Relaxed point defects in N2Sr2F2KClCa2 (R3m)

Each is one defect in a periodic cell, named by the atoms that it adds and removes. Nearby atoms may have rearranged, and its site needn't be the most stable one. Unless it was free, the lattice is the bulk crystal's, which may come from another functional.

One F vacancy (Ca14Cl7F13K7N14Sr14, charge +1), relaxed in r2SCAN:
69
Lattice="-7.417 -6.4233 0 1.8542 -9.6349 0 0 -2.1411 15.8772" pbc="T T T"
N -1.841 -9.626 0.002
N -1.872 -3.209 0.003
N 0.003 -0.017 0.003
Sr -5.564 -11.779 1.282
Sr -1.859 -11.785 1.389
Sr -3.718 -8.562 1.381
Sr -0.006 -8.563 1.389
Sr -5.555 -5.354 1.381
Sr -1.861 -5.368 1.381
Sr 0.005 -2.143 1.387
F -5.562 -13.915 3.043
F -3.714 -10.71 3.044
F 0.008 -4.285 3.041
F 0 -10.704 3.052
F -5.562 -7.503 3.053
F -1.85 -7.488 3.054
F -3.717 -4.28 3.052
K -5.561 -16.054 4.663
K -3.724 -12.847 4.66
K -5.559 -9.653 4.662
K -1.859 -9.633 4.659
K -3.713 -6.421 4.665
K 0.012 -6.418 4.658
K -1.851 -3.214 4.653
Cl -3.717 -14.983 6.789
Cl -5.562 -11.781 6.795
Cl -1.859 -11.775 6.775
Cl -3.708 -8.567 6.784
Cl 0.001 -8.561 6.784
Cl -1.852 -5.354 6.777
Cl 0.001 -2.141 6.776
Ca -5.563 -13.913 8.837
Ca -1.849 -13.907 8.782
Ca -3.701 -10.708 8.787
Ca 0.006 -10.711 8.782
Ca -5.567 -7.497 8.784
Ca -1.856 -7.482 8.786
Ca -0.01 -4.282 8.785
N -5.564 -16.053 10.045
N -3.71 -12.843 10.047
N -5.563 -9.634 10.009
N -1.856 -9.625 10.004
N -3.716 -6.421 10.008
N -1.857 -3.208 9.989
N -0.002 -6.424 10.054
Sr -3.642 -15.027 11.377
Sr -1.849 -11.789 11.4
Sr -5.56 -11.696 11.374
Sr -3.71 -8.562 11.4
Sr -0.071 -8.608 11.376
Sr -1.846 -5.336 11.404
Sr -0.019 -2.137 11.404
F -1.833 -13.878 13.097
F -3.667 -10.678 13.087
F 0.015 -10.746 13.102
F -5.564 -7.527 13.088
F -1.892 -7.461 13.091
F -0.049 -4.269 13.099
Ca -5.549 -9.646 14.642
Ca -1.857 -9.623 14.643
Ca -3.724 -6.436 14.639
Ca -5.569 -16.193 14.673
Ca -3.591 -12.785 14.672
Ca 0.003 -12.848 14.666
Ca -0.117 -6.361 14.674
N -3.713 -14.988 15.781
N -5.561 -11.78 15.78
N -0.002 -8.563 15.783
N -3.711 -8.566 15.868

One F vacancy (Ca14Cl7F13K7N14Sr14, charge -1), relaxed in r2SCAN:
69
Lattice="-7.417 -6.4233 0 1.8542 -9.6349 0 0 -2.1411 15.8772" pbc="T T T"
Sr -5.567 -11.772 1.332
Sr -0.004 -8.568 1.335
Sr -5.561 -5.356 1.334
Sr -1.863 -11.787 1.351
Sr -3.711 -8.565 1.35
Sr -1.843 -5.355 1.355
Sr -0.007 -2.13 1.352
F -0.055 -10.806 3.021
F -3.614 -10.616 3.023
F -5.53 -7.624 3.027
F -1.989 -7.451 3.027
F -3.594 -4.279 3.024
F -0.058 -4.188 3.026
K -5.541 -9.731 4.638
K -1.783 -9.573 4.633
K -3.798 -6.393 4.639
K -5.557 -16.15 4.69
K -3.633 -12.805 4.691
K -0.072 -6.388 4.699
K -1.853 -3.211 4.684
Cl -1.819 -11.733 6.825
Cl -3.707 -8.567 6.768
Cl -1.907 -5.346 6.821
Cl 0.022 -2.195 6.829
Cl -3.71 -14.989 6.851
Cl -5.561 -11.778 6.854
Cl 0.004 -8.57 6.854
Ca -5.559 -13.917 8.822
Ca -1.86 -13.914 8.825
Ca -3.707 -10.706 8.823
Ca 0.006 -10.702 8.83
Ca -5.558 -7.49 8.822
Ca -1.854 -7.496 8.818
Ca 0.001 -4.292 8.83
N -5.561 -16.059 10.042
N -3.708 -12.844 10.042
N -5.561 -9.631 10.034
N -1.857 -9.63 10.035
N -3.707 -6.424 10.037
N -0.004 -6.43 10.039
N -1.856 -3.213 10.034
Sr -3.707 -14.99 11.425
Sr -5.565 -11.775 11.42
Sr -1.851 -11.773 11.421
Sr -3.709 -8.566 11.424
Sr -0.002 -8.568 11.427
Sr -1.853 -5.352 11.42
Sr -0.001 -2.147 11.424
F -5.562 -13.91 13.056
F -1.847 -13.912 13.062
F -3.711 -10.706 13.064
F -0.003 -10.708 13.06
F -5.561 -7.494 13.059
F -1.86 -7.487 13.062
F -0.002 -4.285 13.065
Ca -5.562 -16.056 14.628
Ca -0.007 -12.854 14.63
Ca -3.71 -12.849 14.631
Ca -5.56 -9.632 14.63
Ca -1.854 -9.637 14.627
Ca -3.7 -6.427 14.632
Ca -0.002 -6.417 14.632
N -3.706 -14.989 15.798
N -5.568 -11.765 15.807
N -1.86 -11.787 15.808
N -3.694 -8.567 15.81
N -0.001 -8.566 15.793
N -1.853 -5.355 15.808
N -0.001 -2.141 15.796

One Cl vacancy (Ca14Cl6F14K7N14Sr14, charge +1), loosely relaxed in r2SCAN:
69
Lattice="-7.417 -6.4233 0 1.8542 -9.6349 0 0 -2.1411 15.8772" pbc="T T T"
Sr -5.567 -11.777 1.347
Sr -0.001 -8.571 1.348
Sr -5.557 -5.368 1.349
Sr -0.001 -2.145 1.348
Sr -1.846 -11.776 1.353
Sr -3.704 -8.559 1.352
Sr -1.851 -5.353 1.354
F -5.559 -13.91 3.101
F -3.712 -10.713 3.104
F 0.007 -10.705 3.069
F -5.551 -7.492 3.082
F -1.859 -7.485 3.077
F -3.709 -4.297 3.078
F 0.013 -4.283 3.111
K -5.559 -16.091 4.649
K -3.686 -12.86 4.584
K -5.555 -9.615 4.585
K -1.824 -9.618 4.645
K -0.016 -6.435 4.582
K -1.88 -3.198 4.647
K -3.703 -6.424 4.684
Cl -3.753 -14.92 6.752
Cl -1.931 -11.76 6.758
Cl -3.749 -8.64 6.761
Cl 0.059 -8.498 6.764
Cl -1.757 -5.351 6.763
Cl 0.036 -2.224 6.762
Ca -1.867 -13.924 8.798
Ca 0.004 -10.71 8.817
Ca -5.557 -7.491 8.808
Ca -1.85 -7.486 8.806
Ca -5.547 -13.985 8.865
Ca -3.644 -10.676 8.863
Ca -0.051 -4.246 8.877
N -5.571 -16.064 10.023
N -3.702 -12.843 9.99
N -5.55 -9.63 9.984
N -1.842 -9.635 10.016
N -3.704 -6.423 10.01
N 0.006 -6.432 9.978
N -1.868 -3.211 10.018
Sr -3.7 -14.99 11.423
Sr -5.566 -11.775 11.39
Sr -1.848 -11.778 11.439
Sr -3.703 -8.559 11.428
Sr -0.012 -8.564 11.44
Sr -1.845 -5.366 11.425
Sr 0.005 -2.143 11.428
F -5.556 -13.907 13.062
F -1.85 -13.924 13.054
F -3.721 -10.709 13.063
F 0.008 -10.71 13.06
F -5.558 -7.49 13.055
F -1.857 -7.489 13.064
F 0.01 -4.283 13.071
Ca -5.554 -16.057 14.644
Ca -3.707 -12.85 14.64
Ca 0.003 -12.848 14.64
Ca -5.556 -9.636 14.649
Ca -1.851 -9.644 14.639
Ca -3.71 -6.423 14.645
Ca 0.003 -6.422 14.646
N -5.557 -11.776 15.844
N -1.854 -11.778 15.842
N -3.698 -8.562 15.838
N 0.002 -8.568 15.84
N -1.855 -5.352 15.84
N -0.001 -2.141 15.841
N -3.706 -14.987 15.85

One Cl vacancy (Ca14Cl6F14K7N14Sr14, charge -1), relaxed in r2SCAN:
69
Lattice="-7.417 -6.4233 0 1.8542 -9.6349 0 0 -2.1411 15.8772" pbc="T T T"
Sr -5.56 -11.779 1.381
Sr -1.856 -11.777 1.364
Sr -3.71 -8.565 1.36
Sr 0.003 -8.56 1.362
Sr -1.852 -5.352 1.362
Sr -5.562 -5.35 1.359
Sr 0 -2.144 1.363
F -5.556 -13.968 2.972
F -3.66 -10.681 2.967
F -0.001 -10.707 3.049
F -5.568 -7.458 3.02
F -1.884 -7.508 3.026
F -3.672 -4.287 3.031
F -0.045 -4.255 2.968
K -3.711 -6.422 4.644
K -5.56 -16.038 4.668
K -3.729 -12.837 4.725
K -5.563 -9.668 4.728
K -1.877 -9.648 4.668
K 0.031 -6.417 4.729
K -1.822 -3.225 4.669
Cl -3.688 -15.025 6.806
Cl -1.802 -11.788 6.804
Cl -0.022 -8.597 6.806
Cl -3.688 -8.528 6.803
Cl -1.893 -5.364 6.804
Cl -0.003 -2.1 6.804
Ca -5.556 -13.898 8.779
Ca -1.849 -13.919 8.814
Ca -3.726 -10.717 8.769
Ca 0.011 -10.707 8.812
Ca -5.555 -7.499 8.816
Ca -1.852 -7.501 8.819
Ca 0.031 -4.292 8.77
N -5.556 -16.058 10.03
N -3.704 -12.842 10.022
N -5.559 -9.637 10.026
N -1.853 -9.646 10.025
N -3.706 -6.422 10.042
N 0.001 -6.422 10.019
N -1.848 -3.215 10.022
Sr -3.712 -14.982 11.407
Sr -5.561 -11.781 11.4
Sr -1.854 -11.78 11.408
Sr -3.701 -8.576 11.408
Sr 0.01 -8.562 11.401
Sr -1.842 -5.35 11.409
Sr 0.002 -2.155 11.406
F -5.561 -13.913 13.083
F -1.849 -13.915 13.077
F -3.708 -10.712 13.076
F 0.004 -10.707 13.072
F -5.565 -7.494 13.074
F -1.846 -7.497 13.074
F 0.01 -4.279 13.078
Ca -5.56 -16.056 14.645
Ca -3.709 -12.847 14.642
Ca 0.001 -12.842 14.638
Ca -5.561 -9.634 14.638
Ca -1.851 -9.637 14.639
Ca -3.703 -6.424 14.636
Ca 0.005 -6.422 14.642
N -3.704 -14.983 15.829
N -5.564 -11.777 15.834
N -1.852 -11.777 15.83
N -7.414 -8.564 15.83
N -3.705 -8.564 15.822
N 0.004 -8.564 15.832
N -1.852 -5.351 15.825

One N vacancy (Ca14Cl7F14K7N13Sr14, charge +3), relaxed in r2SCAN:
69
Lattice="-7.417 -6.4233 0 1.8542 -9.6349 0 0 -2.1411 15.8772" pbc="T T T"
N -1.852 -3.218 0.002
Sr -5.567 -11.789 1.381
Sr -1.855 -11.784 1.422
Sr -3.702 -8.566 1.425
Sr 0.014 -8.566 1.374
Sr -1.85 -5.362 1.422
Sr -5.567 -5.349 1.378
Sr 0 -2.141 1.412
F -5.595 -13.933 3.057
F -3.706 -10.705 3.076
F 0.037 -10.724 3.068
F -5.554 -7.462 3.061
F -1.859 -7.498 3.083
F -3.707 -4.275 3.085
F 0.014 -4.297 3.083
K -5.555 -16.059 4.63
K -3.76 -12.877 4.608
K -1.792 -9.665 4.613
K -5.563 -9.58 4.612
K -3.712 -6.399 4.663
K -0.015 -6.441 4.662
K -1.825 -3.224 4.661
Cl -3.582 -8.619 6.748
Cl -1.957 -11.853 6.751
Cl -5.573 -11.648 6.751
Cl -1.849 -5.35 6.84
Cl -3.771 -15.024 6.872
Cl 0.074 -8.603 6.871
Cl 0.002 -2.068 6.871
Ca -5.562 -13.591 8.63
Ca -0.279 -10.868 8.627
Ca -5.277 -7.655 8.622
Ca -1.907 -13.965 8.771
Ca -3.707 -10.705 8.816
Ca -1.779 -7.518 8.763
Ca -0.006 -4.208 8.769
N -3.747 -12.886 10
N -5.579 -9.574 10.004
N -1.799 -9.643 10
N 0.042 -6.479 10.004
N -3.782 -6.433 10.001
N -1.822 -3.143 10
Sr -1.858 -5.349 11.379
Sr -5.544 -11.828 11.464
Sr -1.814 -11.734 11.461
Sr -3.765 -8.548 11.47
Sr -3.528 -14.879 11.562
Sr -0.184 -8.458 11.566
Sr -0.002 -2.345 11.564
F -5.564 -14.062 12.873
F 0.127 -10.625 12.881
F -5.695 -7.414 12.875
F -1.777 -13.9 12.979
F -3.707 -10.703 12.988
F -1.906 -7.426 12.975
F -0.029 -4.354 12.976
Ca -5.559 -16.058 14.67
Ca -0.001 -12.876 14.732
Ca -3.695 -12.825 14.728
Ca -5.542 -9.663 14.72
Ca -1.881 -9.64 14.727
Ca -3.68 -6.42 14.729
Ca -0.014 -6.409 14.731
N -3.694 -14.98 15.83
N -7.408 -8.579 15.822
N -0.013 -8.562 15.826
N -5.558 -11.777 15.855
N -1.852 -11.778 15.853
N -3.709 -8.567 15.852

One N vacancy (Ca14Cl7F14K7N13Sr14, charge +1), relaxed in r2SCAN:
69
Lattice="-7.417 -6.4233 0 1.8542 -9.6349 0 0 -2.1411 15.8772" pbc="T T T"
Sr -5.561 -11.782 1.37
Sr -1.855 -11.781 1.373
Sr -3.705 -8.567 1.382
Sr 0.008 -8.567 1.37
Sr -5.563 -5.357 1.371
Sr -1.851 -5.357 1.375
Sr -0.002 -2.138 1.375
F -5.573 -13.921 3.062
F -3.707 -10.708 3.07
F 0.011 -10.712 3.067
F -5.559 -7.482 3.069
F -1.851 -7.492 3.07
F -3.705 -4.277 3.068
F 0.004 -4.285 3.067
K -5.562 -16.059 4.649
K -3.725 -12.859 4.633
K -5.563 -9.618 4.634
K -1.837 -9.644 4.633
K -3.704 -6.412 4.651
K -0.004 -6.424 4.653
K -1.846 -3.214 4.651
Cl -3.718 -14.99 6.793
Cl -1.889 -11.795 6.763
Cl -5.559 -11.734 6.761
Cl -3.672 -8.584 6.763
Cl 0.009 -8.572 6.79
Cl -1.853 -5.35 6.795
Cl 0.002 -2.13 6.794
Ca -5.567 -13.766 8.736
Ca -0.128 -10.78 8.737
Ca -5.431 -7.563 8.734
Ca -1.869 -13.935 8.789
Ca -3.71 -10.705 8.808
Ca -1.828 -7.499 8.784
Ca -0.001 -4.259 8.786
N -3.729 -12.869 10.005
N -5.569 -9.605 10.006
N -1.827 -9.645 10.004
N -3.732 -6.426 10.006
N 0.016 -6.445 10.011
N -1.838 -3.186 10.006
Sr -5.555 -11.785 11.43
Sr -1.845 -11.77 11.428
Sr -3.719 -8.564 11.433
Sr -1.856 -5.352 11.403
Sr -3.619 -14.939 11.462
Sr -0.079 -8.523 11.457
Sr 0.002 -2.238 11.462
F -5.552 -13.884 13.04
F -1.833 -13.919 13.044
F -3.705 -10.707 13.046
F -0.024 -10.718 13.043
F -5.534 -7.51 13.043
F -1.854 -7.479 13.037
F -0.007 -4.3 13.041
Ca -5.56 -16.058 14.653
Ca -3.717 -12.845 14.676
Ca -0.002 -12.847 14.674
Ca -5.551 -9.634 14.669
Ca -1.852 -9.645 14.673
Ca -3.699 -6.431 14.671
Ca 0.006 -6.42 14.672
N -3.706 -14.991 15.842
N -7.412 -8.563 15.839
N 0.003 -8.566 15.842
N -5.562 -11.772 15.856
N -1.854 -11.776 15.853
N -3.706 -8.567 15.853
N -1.851 -5.354 15.851

One N vacancy (Ca14Cl7F14K7N13Sr14, charge +2, atomic moments summing to 0.2 μB), relaxed in r2SCAN:
69
Lattice="-7.417 -6.4233 0 1.8542 -9.6349 0 0 -2.1411 15.8772" pbc="T T T"
Sr -5.566 -11.785 1.379
Sr -1.852 -11.78 1.391
Sr -3.704 -8.565 1.392
Sr 0.009 -8.566 1.377
Sr -5.564 -5.353 1.377
Sr -1.853 -5.359 1.393
Sr 0 -2.14 1.387
F -5.581 -13.927 3.062
F -3.707 -10.704 3.071
F 0.021 -10.716 3.068
F -5.556 -7.476 3.065
F -1.858 -7.497 3.075
F -3.705 -4.276 3.076
F 0.007 -4.288 3.075
K -5.559 -16.06 4.642
K -3.739 -12.866 4.625
K -1.82 -9.652 4.63
K -5.563 -9.604 4.63
K -3.709 -6.406 4.658
K -0.01 -6.433 4.658
K -1.837 -3.216 4.658
Cl -3.745 -15.008 6.834
Cl -1.914 -11.818 6.768
Cl -5.566 -11.705 6.768
Cl -3.639 -8.594 6.768
Cl 0.038 -8.586 6.836
Cl -1.851 -5.352 6.816
Cl 0.003 -2.099 6.836
Ca -5.562 -13.689 8.692
Ca -0.196 -10.821 8.689
Ca -5.362 -7.606 8.687
Ca -1.883 -13.948 8.78
Ca -3.707 -10.706 8.814
Ca -1.811 -7.505 8.779
Ca -0.005 -4.241 8.78
N -3.74 -12.881 10.007
N -5.572 -9.589 10.007
N -1.809 -9.647 10.003
N 0.031 -6.462 10.005
N -3.756 -6.428 10.004
N -1.833 -3.166 10.003
Sr -1.835 -11.758 11.449
Sr -1.854 -5.354 11.401
Sr -3.596 -14.926 11.494
Sr -5.554 -11.798 11.45
Sr -3.727 -8.558 11.451
Sr -0.107 -8.502 11.494
Sr -0.001 -2.266 11.49
F -5.556 -13.976 12.968
F -1.841 -13.93 12.996
F -3.707 -10.705 13.018
F 0.054 -10.671 12.967
F -5.612 -7.466 12.966
F -1.841 -7.477 12.995
F -0.019 -4.282 12.995
Ca -5.558 -16.055 14.671
Ca 0.004 -12.856 14.697
Ca -3.708 -12.836 14.696
Ca -5.548 -9.644 14.692
Ca -1.862 -9.643 14.694
Ca -3.698 -6.418 14.695
Ca -0.005 -6.422 14.697
N -3.701 -14.983 15.843
N -5.562 -11.778 15.848
N -1.851 -11.777 15.846
N -7.411 -8.568 15.836
N -3.707 -8.562 15.844
N -0.005 -8.564 15.84
N -1.852 -5.355 15.855

One K vacancy (Ca14Cl7F14K6N14Sr14, charge -1), relaxed in r2SCAN:
69
Lattice="-7.417 -6.4233 0 1.8542 -9.6349 0 0 -2.1411 15.8772" pbc="T T T"
Sr -5.564 -11.773 1.37
Sr -1.861 -11.783 1.373
Sr -3.703 -8.572 1.373
Sr 0.017 -8.584 1.401
Sr -5.585 -5.366 1.403
Sr -1.856 -5.358 1.388
Sr -0.002 -2.122 1.402
F -5.563 -13.805 2.925
F -0.099 -10.764 2.927
F -5.463 -7.551 2.925
F -3.71 -10.708 3.092
F -1.866 -7.494 3.077
F -3.695 -4.27 3.079
F 0.008 -4.298 3.078
K -3.778 -12.945 4.668
K -1.742 -9.652 4.668
K -5.607 -9.531 4.669
K 0.057 -6.535 4.67
K -3.829 -6.419 4.667
K -1.786 -3.111 4.668
Cl -1.854 -5.354 6.731
Cl -3.733 -15.003 6.838
Cl -1.882 -11.8 6.776
Cl -5.567 -11.744 6.773
Cl -3.672 -8.577 6.776
Cl 0.023 -8.583 6.836
Cl 0 -2.114 6.835
Ca -5.565 -13.924 8.793
Ca -1.862 -13.928 8.79
Ca -3.712 -10.708 8.801
Ca 0.012 -10.7 8.796
Ca -5.57 -7.493 8.79
Ca -1.838 -7.5 8.791
Ca 0.001 -4.268 8.789
N -5.559 -16.055 10.04
N -3.709 -12.845 10.019
N -5.561 -9.636 10.023
N -1.86 -9.639 10.016
N -3.71 -6.425 10.011
N -0.003 -6.418 10.017
N -1.856 -3.216 10.013
Sr -3.703 -14.987 11.407
Sr -5.565 -11.78 11.399
Sr -1.85 -11.781 11.398
Sr -3.705 -8.563 11.4
Sr -0.003 -8.566 11.402
Sr -1.861 -5.356 11.396
Sr -0.004 -2.143 11.403
F -5.565 -13.913 13.074
F -1.848 -13.914 13.08
F -3.709 -10.705 13.076
F 0.001 -10.704 13.08
F -5.56 -7.501 13.079
F -1.853 -7.494 13.077
F -0.012 -4.282 13.079
Ca -3.712 -12.849 14.646
Ca -5.567 -16.06 14.658
Ca 0.002 -12.852 14.66
Ca -5.561 -9.634 14.657
Ca -1.846 -9.641 14.663
Ca -3.714 -6.436 14.661
Ca -0.005 -6.414 14.663
N -3.716 -14.995 15.836
N -5.564 -11.766 15.839
N -1.848 -11.783 15.837
N 0.001 -2.142 15.849
N -3.706 -8.562 15.855
N -0.007 -8.565 15.854
N -1.854 -5.361 15.855

One Sr vacancy (Ca14Cl7F14K7N14Sr13, charge -2), relaxed in r2SCAN:
69
Lattice="-7.417 -6.4233 0 1.8542 -9.6349 0 0 -2.1411 15.8772" pbc="T T T"
N -1.887 -9.69 0
N 1.829 -9.59 0.002
N -3.71 -6.426 0.036
N -1.799 -3.217 0
Sr -1.907 -11.805 1.368
Sr -3.786 -8.634 1.36
Sr 0.003 -8.519 1.367
Sr -1.765 -5.392 1.364
Sr -5.582 -5.262 1.36
Sr 0.043 -2.18 1.364
F -0.002 -10.708 3.104
F -5.535 -7.578 3.11
F -1.801 -7.43 3.113
F -3.791 -4.271 3.11
F -5.577 -14.183 3.206
F -3.472 -10.589 3.204
F -0.219 -4.144 3.203
K -3.805 -12.806 4.549
K -5.552 -9.745 4.553
K -3.711 -6.425 4.608
K 0.089 -6.367 4.55
K -5.535 -16.201 4.685
K -1.746 -9.54 4.69
K -1.987 -3.168 4.687
Cl -1.839 -5.382 6.746
Cl -3.699 -14.963 6.752
Cl -5.56 -11.784 6.794
Cl -1.916 -11.747 6.788
Cl -3.736 -8.562 6.751
Cl 0.062 -8.529 6.792
Cl 0 -2.204 6.789
Ca -5.559 -13.911 8.843
Ca -1.856 -13.917 8.805
Ca -3.721 -10.709 8.815
Ca 0.002 -10.694 8.809
Ca -5.569 -7.487 8.804
Ca -1.839 -7.491 8.807
Ca 0.007 -4.29 8.811
N -5.556 -16.043 10.024
N -3.721 -12.85 10.03
N -5.57 -9.642 9.99
N -1.846 -9.63 9.979
N -3.717 -6.414 9.975
N 0.008 -6.426 10.034
N -1.855 -3.21 9.959
Sr -1.852 -11.788 11.415
Sr -3.709 -8.561 11.387
Sr -0.018 -8.575 11.448
Sr -1.853 -5.344 11.416
Sr -0.012 -2.135 11.416
Sr -3.686 -14.996 11.453
Sr -5.561 -11.754 11.459
F -1.743 -13.907 12.977
F -0.052 -10.793 12.972
F -3.639 -10.611 12.957
F -5.523 -7.595 12.957
F -1.962 -7.477 12.957
F -0.06 -4.185 12.972
F -5.569 -13.915 13.105
Ca 0.001 -12.854 14.696
Ca -1.942 -9.715 14.66
Ca -5.582 -9.527 14.654
Ca -3.599 -6.47 14.657
Ca -5.58 -15.933 14.8
Ca -3.82 -12.934 14.801
Ca 0.125 -6.487 14.804
N -3.544 -15.092 15.69
N -5.562 -11.588 15.693
N -0.167 -8.666 15.7

One Sr vacancy (Ca14Cl7F14K7N14Sr13, charge -1, atomic moments summing to 0.7 μB), loosely relaxed in r2SCAN:
69
Lattice="-7.417 -6.4233 0 1.8542 -9.6349 0 0 -2.1411 15.8772" pbc="T T T"
N -3.724 -6.39 0.016
N -1.834 -3.227 0.005
Sr -1.861 -11.762 1.401
Sr -3.754 -8.622 1.373
Sr 0.018 -8.512 1.375
Sr -1.765 -5.392 1.381
Sr -5.589 -5.33 1.389
Sr 0.046 -2.19 1.354
F -0.017 -10.717 3.06
F -5.548 -7.544 3.065
F -1.809 -7.441 3.092
F -3.776 -4.265 3.073
F -5.556 -14.187 3.171
F -3.46 -10.595 3.165
F -0.221 -4.137 3.163
K -3.788 -12.811 4.568
K -5.547 -9.733 4.552
K -3.71 -6.418 4.622
K 0.091 -6.368 4.556
K -5.547 -16.192 4.694
K -1.759 -9.544 4.704
K -1.974 -3.179 4.7
Cl -3.701 -14.969 6.762
Cl -5.561 -11.776 6.795
Cl -1.91 -11.746 6.799
Cl -3.742 -8.563 6.754
Cl 0.059 -8.529 6.803
Cl -1.84 -5.383 6.755
Cl 0.003 -2.204 6.796
Ca -5.56 -13.91 8.832
Ca -1.854 -13.916 8.807
Ca -3.719 -10.703 8.814
Ca -0.006 -10.694 8.808
Ca -5.564 -7.489 8.799
Ca -1.852 -7.494 8.807
Ca -0.004 -4.294 8.809
N -5.563 -16.048 10.019
N -3.719 -12.843 10.034
N -5.576 -9.639 10.006
N -1.852 -9.629 10.007
N -3.72 -6.419 9.992
N 0.001 -6.428 10.04
N -1.858 -3.206 9.984
Sr -3.703 -14.992 11.436
Sr -5.569 -11.761 11.435
Sr -1.847 -11.782 11.408
Sr -3.721 -8.565 11.391
Sr -0.012 -8.57 11.428
Sr -1.861 -5.345 11.409
Sr -0.013 -2.138 11.401
F -1.782 -13.921 13.04
F -0.007 -10.764 13.038
F -3.644 -10.654 13.029
F -5.549 -7.541 13.04
F -1.989 -7.472 13.021
F -0.058 -4.194 13.014
F -5.559 -13.921 13.112
Ca -1.921 -9.702 14.649
Ca -5.595 -9.554 14.637
Ca -5.64 -16.022 14.69
Ca 0.006 -12.863 14.674
Ca -3.769 -12.849 14.695
Ca -3.585 -6.471 14.652
Ca 0.147 -6.508 14.784
N -3.591 -15.067 15.692
N -5.522 -11.619 15.691
N -0.135 -8.677 15.691
N -1.889 -11.825 15.865
N 1.835 -11.732 15.868

One Ca vacancy (Ca13Cl7F14K7N14Sr14, charge -2), relaxed in r2SCAN:
69
Lattice="-7.417 -6.4233 0 1.8542 -9.6349 0 0 -2.1411 15.8772" pbc="T T T"
N -3.495 -12.73 0.108
N -0.216 -6.306 0.112
N -0.002 -0.258 0.104
Sr -5.548 -11.894 1.214
Sr 0.085 -8.507 1.211
Sr -5.673 -5.321 1.208
Sr -3.707 -8.571 1.336
Sr -1.759 -11.701 1.398
Sr -1.983 -5.323 1.395
Sr 0.021 -2.277 1.395
F -5.562 -13.926 3.063
F -3.688 -10.657 3.124
F -5.53 -7.531 3.124
F -1.912 -7.505 3.128
F 0.021 -10.731 3.181
F -3.691 -4.252 3.184
F -0.021 -4.291 3.184
K -5.533 -16.057 4.603
K -3.729 -12.824 4.598
K -5.553 -9.649 4.647
K -1.839 -9.63 4.646
K -0.015 -6.456 4.599
K -3.726 -6.413 4.648
K -1.845 -3.214 4.703
Cl -3.716 -14.972 6.766
Cl -5.586 -11.792 6.757
Cl -1.873 -11.777 6.775
Cl -3.704 -8.557 6.774
Cl 0.016 -8.572 6.764
Cl -1.846 -5.374 6.784
Cl 0.016 -2.119 6.782
Ca -5.572 -13.918 8.834
Ca -1.866 -13.926 8.832
Ca -3.716 -10.704 8.799
Ca 0.009 -10.707 8.839
Ca -5.558 -7.484 8.833
Ca -1.837 -7.504 8.834
Ca 0.002 -4.265 8.833
N -5.559 -16.057 10.025
N -3.73 -12.851 9.985
N -1.844 -9.652 9.987
N -5.561 -9.609 9.994
N -3.706 -6.411 10.016
N -0.015 -6.422 10.021
N -1.847 -3.221 10.016
Sr -1.878 -11.798 11.412
Sr -5.567 -11.747 11.411
Sr -3.68 -8.575 11.414
Sr -1.858 -5.354 11.44
Sr -3.745 -15.002 11.484
Sr 0.033 -8.593 11.48
Sr 0 -2.098 11.484
F -1.92 -13.961 13.041
F -5.566 -13.695 12.95
F -0.203 -10.81 12.958
F -3.713 -10.704 13.01
F -5.362 -7.586 12.952
F -1.779 -7.531 13.04
F -0.006 -4.201 13.038
Ca -3.684 -12.894 14.668
Ca 0.075 -12.839 14.668
Ca -5.607 -9.657 14.668
Ca -1.835 -9.603 14.665
Ca -0.019 -6.511 14.672
Ca -3.77 -6.385 14.665
N -5.533 -11.834 15.839
N -1.826 -11.732 15.836
N -3.772 -8.574 15.835
N -1.859 -5.364 15.799

One Ca vacancy (Ca13Cl7F14K7N14Sr14, charge -1, atomic moments summing to 0.7 μB), loosely relaxed in r2SCAN:
69
Lattice="-7.417 -6.4233 0 1.8542 -9.6349 0 0 -2.1411 15.8772" pbc="T T T"
N -3.501 -12.776 0.115
N -0.2 -6.349 0.114
N -0.016 -0.215 0.05
Sr -5.55 -11.91 1.214
Sr -0.01 -8.502 1.301
Sr -5.586 -5.306 1.295
Sr -1.787 -11.714 1.41
Sr -3.704 -8.584 1.354
Sr -1.941 -5.316 1.385
Sr 0.028 -2.255 1.385
F -5.568 -13.927 3.046
F -3.691 -10.665 3.117
F 0.043 -10.694 3.122
F -5.556 -7.502 3.082
F -1.865 -7.515 3.098
F -3.728 -4.296 3.133
F -0.022 -4.23 3.118
K -5.538 -16.048 4.641
K -3.728 -12.833 4.628
K -0.002 -6.415 4.611
K -5.555 -9.634 4.655
K -1.835 -9.633 4.665
K -3.717 -6.439 4.659
K -1.871 -3.198 4.682
Cl -3.711 -14.982 6.764
Cl -5.582 -11.778 6.767
Cl -1.873 -11.777 6.776
Cl -3.711 -8.566 6.775
Cl 0.022 -8.558 6.756
Cl -1.845 -5.363 6.765
Cl 0.004 -2.124 6.769
Ca -5.569 -13.929 8.826
Ca -1.864 -13.931 8.82
Ca -3.709 -10.703 8.793
Ca 0.009 -10.706 8.825
Ca -5.564 -7.484 8.825
Ca -1.834 -7.504 8.82
Ca -0.009 -4.263 8.822
N -5.563 -16.062 10.041
N -3.728 -12.858 9.988
N -5.563 -9.616 9.987
N -1.836 -9.647 9.996
N -3.71 -6.411 10.024
N -0.01 -6.428 10.018
N -1.851 -3.214 10.019
Sr -5.568 -11.76 11.398
Sr -1.877 -11.789 11.392
Sr -3.69 -8.574 11.396
Sr -1.852 -5.354 11.417
Sr -3.743 -14.999 11.471
Sr 0.029 -8.583 11.467
Sr 0.005 -2.121 11.465
F -5.567 -13.66 13.022
F -0.223 -10.857 13.026
F -5.343 -7.638 13.024
F -1.896 -13.937 13.08
F -3.724 -10.692 13.062
F -1.791 -7.514 13.064
F 0.007 -4.218 13.07
Ca -0.061 -12.863 14.605
Ca -5.492 -9.682 14.606
Ca -1.829 -9.615 14.643
Ca -3.766 -6.404 14.646
Ca -3.703 -12.911 14.66
Ca -0.01 -6.507 14.653
N -5.55 -11.806 15.848
N -1.834 -11.739 15.845
N -1.829 -5.316 15.821
N -3.768 -8.566 15.859
